Relaxed point defects in Ta2Pt3Se8 (Pbam)

Each is one defect in a periodic cell, named by the atoms that it adds and removes. Nearby atoms may have rearranged, and its site needn't be the most stable one. Unless it was free, the lattice is the bulk crystal's, which may come from another functional.

Pt in place of one Ta atom (Pt19Se48Ta11, charge -1), loosely relaxed in r2SCAN:
78
Lattice="0 0 -10.7611 0 -11.0631 0 -15.3019 0 0" pbc="T T T"
Se -7.653 -7.931 -10.757
Se -10.013 -5.116 -10.751
Se -2.462 -0.386 -10.758
Se -5.767 -10.328 -8.969
Pt -13.578 -8.994 -8.95
Se -10.944 -8.433 -8.964
Se -3.201 -8.156 -8.967
Ta -5.741 -7.745 -8.971
Se -13.397 -6.374 -8.966
Se -1.902 -4.836 -8.973
Ta -9.518 -3.254 -8.968
Se -12.085 -2.937 -8.971
Se -4.455 -2.648 -8.972
Ta -1.908 -2.254 -8.973
Se -9.581 -0.681 -8.968
Pt -4.273 -9.491 -7.175
Se -7.651 -7.929 -7.182
Se -5.195 -5.881 -7.171
Pt -7.603 -5.458 -7.174
Se -10.014 -5.117 -7.185
Pt -3.384 -3.98 -7.178
Se -7.602 -3.004 -7.174
Se 0.001 -2.51 -7.183
Pt -11.057 -1.553 -7.173
Se -2.465 -0.386 -7.18
Se -12.95 -10.743 -7.12
Se -0.024 -8.693 -7.144
Pt -11.936 -7.11 -7.137
Pt -0.056 -0.072 -6.994
Se -5.757 -10.334 -5.377
Ta -13.391 -8.821 -5.373
Se -10.84 -8.427 -5.369
Se -3.193 -8.158 -5.385
Ta -5.741 -7.753 -5.383
Se -13.402 -6.23 -5.36
Se -1.895 -4.817 -5.381
Ta -9.529 -3.268 -5.396
Se -12.087 -2.916 -5.379
Se -4.438 -2.63 -5.384
Ta -1.893 -2.236 -5.4
Se -9.571 -0.687 -5.388
Pt -15.295 -11.048 -3.587
Se -12.873 -10.693 -3.586
Pt -4.257 -9.495 -3.587
Se -0.003 -8.593 -3.574
Se -7.649 -7.968 -3.588
Pt -11.906 -7.088 -3.582
Se -5.214 -5.887 -3.587
Pt -7.631 -5.514 -3.587
Se -10.049 -5.152 -3.589
Pt -3.38 -3.968 -3.593
Se -7.625 -3.056 -3.591
Se -15.292 -2.445 -3.591
Pt -11.032 -1.566 -3.587
Se -2.413 -0.359 -3.588
Se -5.755 -10.336 -1.798
Ta -13.383 -8.821 -1.791
Se -10.835 -8.431 -1.799
Se -3.193 -8.157 -1.789
Ta -5.741 -7.756 -1.795
Se -13.404 -6.232 -1.801
Se -1.896 -4.819 -1.804
Ta -9.528 -3.274 -1.782
Se -12.085 -2.912 -1.796
Se -4.44 -2.63 -1.799
Ta -1.894 -2.237 -1.784
Se -9.565 -0.693 -1.79
Pt -0.053 -0.074 -0.168
Se -12.947 -10.742 -0.031
Pt -4.272 -9.493 0
Se -0.013 -8.699 -0.005
Pt -11.937 -7.118 -0.031
Se -5.195 -5.883 -0.003
Pt -7.602 -5.459 0
Pt -3.384 -3.979 -0.006
Se -7.6 -3.007 -0.005
Se -0.001 -2.514 -0.004
Pt -11.052 -1.556 -0.005
